Relaxed crystal structures

Pb5O4 (F-43m), relaxed in r2SCAN+rVV10:
{"group": "F-43m", "cell": {"a": 9.967}, "sites": [["Pb", "4a", 0, 0, 0], ["Pb", "16e", 0.3738, 0.3738, 0.3738], ["O", "16e", 0.1429, 0.1429, 0.1429]]}

Pb5O4 (C2/m), relaxed in r2SCAN+rVV10:
{"group": "C2/m", "cell": {"a": 24.774, "b": 3.935, "c": 3.911, "beta": 95.76}, "sites": [["Pb", "2a", 0, 0, 0], ["Pb", "4i", 0.1949, 0, 0.2148], ["Pb", "4i", 0.4037, 0, 0.3517], ["O", "4i", 0.1459, 0, 0.6838], ["O", "4i", 0.3536, 0, 0.8144]]}

Pb5O4 (P4/nmm), relaxed in r2SCAN+rVV10:
{"group": "P4/nmm", "origin": 2, "cell": {"a": 3.986, "c": 95.402}, "sites": [["Pb", "2c", 0.25, 0.25, 0.0106], ["Pb", "2c", 0.25, 0.25, 0.9701], ["Pb", "2c", 0.25, 0.25, 0.049], ["Pb", "2c", 0.25, 0.25, 0.9339], ["Pb", "2c", 0.25, 0.25, 0.095], ["Pb", "2c", 0.25, 0.25, 0.1474], ["Pb", "2c", 0.25, 0.25, 0.1998], ["Pb", "2c", 0.25, 0.25, 0.2521], ["Pb", "2c", 0.25, 0.25, 0.3044], ["Pb", "2c", 0.25, 0.25, 0.3568], ["Pb", "2c", 0.25, 0.25, 0.4091], ["Pb", "2c", 0.25, 0.25, 0.4615], ["Pb", "2c", 0.25, 0.25, 0.8802], ["Pb", "2c", 0.25, 0.25, 0.8278], ["Pb", "2c", 0.25, 0.25, 0.7755], ["Pb", "2c", 0.25, 0.25, 0.7231], ["Pb", "2c", 0.25, 0.25, 0.6708], ["Pb", "2c", 0.25, 0.25, 0.6185], ["Pb", "2c", 0.25, 0.25, 0.5661], ["Pb", "2c", 0.25, 0.25, 0.5138], ["O", "4f", 0.75, 0.25, 0.1075], ["O", "4f", 0.75, 0.25, 0.1598], ["O", "4f", 0.75, 0.25, 0.2121], ["O", "4f", 0.75, 0.25, 0.2645], ["O", "4f", 0.75, 0.25, 0.3168], ["O", "4f", 0.75, 0.25, 0.3692], ["O", "4f", 0.75, 0.25, 0.4215], ["O", "4f", 0.75, 0.25, 0.4738]]}

Pb5O4 (P4/n), relaxed in r2SCAN+rVV10:
{"group": "P4/n", "origin": 2, "cell": {"a": 8.844, "c": 4.909}, "sites": [["Pb", "2c", 0.25, 0.25, 0.2338], ["Pb", "8g", 0.6482, 0.442, 0.2417], ["O", "8g", 0.4493, 0.3504, -0.0151]]}

Pb5O4 (Pbcm), relaxed in r2SCAN+rVV10:
{"group": "Pbcm", "cell": {"a": 57.789, "b": 5.429, "c": 4.721}, "sites": [["Pb", "4d", 0.0228, 0.5145, 0.25], ["Pb", "4d", 0.0619, 0.0338, 0.25], ["Pb", "4d", 0.1639, 0.9917, 0.25], ["Pb", "4d", 0.2667, 0.9911, 0.25], ["Pb", "4d", 0.3695, 0.9911, 0.25], ["Pb", "4d", 0.4723, 0.9911, 0.25], ["Pb", "4d", 0.1166, 0.4929, 0.25], ["Pb", "4d", 0.2194, 0.4911, 0.25], ["Pb", "4d", 0.3222, 0.4911, 0.25], ["Pb", "4d", 0.425, 0.4911, 0.25], ["O", "4d", 0.1264, 0.0898, 0.25], ["O", "4d", 0.2293, 0.0893, 0.25], ["O", "4d", 0.3321, 0.0894, 0.25], ["O", "4d", 0.4349, 0.0894, 0.25], ["O", "4d", 0.1542, 0.5898, 0.25], ["O", "4d", 0.2568, 0.5893, 0.25], ["O", "4d", 0.3596, 0.5894, 0.25], ["O", "4d", 0.4624, 0.5894, 0.25]]}

Pb5O4 (Pbcm), relaxed in r2SCAN+rVV10:
{"group": "Pbcm", "cell": {"a": 47.547, "b": 5.664, "c": 5.656}, "sites": [["Pb", "4d", 0.0187, 0.5459, 0.25], ["Pb", "4d", 0.0511, 0.0488, 0.25], ["Pb", "4d", 0.1097, 0.5015, 0.25], ["Pb", "4d", 0.2142, 0.5001, 0.25], ["Pb", "4d", 0.3186, 0.5, 0.25], ["Pb", "4d", 0.4231, 0.5, 0.25], ["Pb", "4d", 0.1592, 0.0012, 0.25], ["Pb", "4d", 0.2636, 0.0001, 0.25], ["Pb", "4d", 0.368, 0, 0.25], ["Pb", "4d", 0.4725, 0, 0.25], ["O", "4c", 0.1344, 0.25, 0], ["O", "4c", 0.2389, 0.25, 0], ["O", "4c", 0.3433, 0.25, 0], ["O", "4c", 0.4478, 0.25, 0], ["O", "4c", 0.8654, 0.25, 0], ["O", "4c", 0.7611, 0.25, 0], ["O", "4c", 0.6567, 0.25, 0], ["O", "4c", 0.5522, 0.25, 0]]}

Pb5O4 (Pmmn), relaxed in r2SCAN+rVV10:
{"group": "Pmmn", "origin": 2, "cell": {"a": 4.163, "b": 3.804, "c": 96.408}, "sites": [["Pb", "2b", 0.25, 0.75, 0.0103], ["Pb", "2b", 0.25, 0.75, 0.97], ["Pb", "2b", 0.25, 0.75, 0.0494], ["Pb", "2b", 0.25, 0.75, 0.9336], ["Pb", "2a", 0.25, 0.25, 0.0983], ["Pb", "2a", 0.25, 0.25, 0.1502], ["Pb", "2a", 0.25, 0.25, 0.2021], ["Pb", "2a", 0.25, 0.25, 0.2541], ["Pb", "2a", 0.25, 0.25, 0.306], ["Pb", "2a", 0.25, 0.25, 0.3579], ["Pb", "2a", 0.25, 0.25, 0.4099], ["Pb", "2a", 0.25, 0.25, 0.4618], ["Pb", "2a", 0.25, 0.25, 0.8772], ["Pb", "2a", 0.25, 0.25, 0.8253], ["Pb", "2a", 0.25, 0.25, 0.7734], ["Pb", "2a", 0.25, 0.25, 0.7215], ["Pb", "2a", 0.25, 0.25, 0.6695], ["Pb", "2a", 0.25, 0.25, 0.6176], ["Pb", "2a", 0.25, 0.25, 0.5657], ["Pb", "2a", 0.25, 0.25, 0.5137], ["O", "2b", 0.25, 0.75, 0.1115], ["O", "2b", 0.25, 0.75, 0.1635], ["O", "2b", 0.25, 0.75, 0.2154], ["O", "2b", 0.25, 0.75, 0.2673], ["O", "2b", 0.25, 0.75, 0.3192], ["O", "2b", 0.25, 0.75, 0.3711], ["O", "2b", 0.25, 0.75, 0.4231], ["O", "2b", 0.25, 0.75, 0.475], ["O", "2b", 0.25, 0.75, 0.8904], ["O", "2b", 0.25, 0.75, 0.8385], ["O", "2b", 0.25, 0.75, 0.7866], ["O", "2b", 0.25, 0.75, 0.7347], ["O", "2b", 0.25, 0.75, 0.6828], ["O", "2b", 0.25, 0.75, 0.6308], ["O", "2b", 0.25, 0.75, 0.5789], ["O", "2b", 0.25, 0.75, 0.527]]}

Pb5O4 (P4/nmm), relaxed in r2SCAN+rVV10:
{"group": "P4/nmm", "origin": 2, "cell": {"a": 3.982, "c": 72.133}, "sites": [["Pb", "2c", 0.25, 0.25, 0.0133], ["Pb", "2c", 0.25, 0.25, 0.062], ["Pb", "2c", 0.25, 0.25, 0.1348], ["Pb", "2c", 0.25, 0.25, 0.2041], ["Pb", "2c", 0.25, 0.25, 0.2734], ["Pb", "2c", 0.25, 0.25, 0.3428], ["Pb", "2c", 0.25, 0.25, 0.4122], ["Pb", "2c", 0.25, 0.25, 0.4817], ["Pb", "2c", 0.25, 0.25, 0.5511], ["Pb", "2c", 0.25, 0.25, 0.6206], ["Pb", "2c", 0.25, 0.25, 0.69], ["Pb", "2c", 0.25, 0.25, 0.7594], ["Pb", "2c", 0.25, 0.25, 0.8287], ["Pb", "2c", 0.25, 0.25, 0.8981], ["Pb", "2c", 0.25, 0.25, 0.9606], ["O", "4f", 0.75, 0.25, 0.1184], ["O", "4f", 0.75, 0.25, 0.1877], ["O", "4f", 0.75, 0.25, 0.257], ["O", "4f", 0.75, 0.25, 0.3264], ["O", "4f", 0.75, 0.25, 0.3958], ["O", "4f", 0.75, 0.25, 0.4653]]}
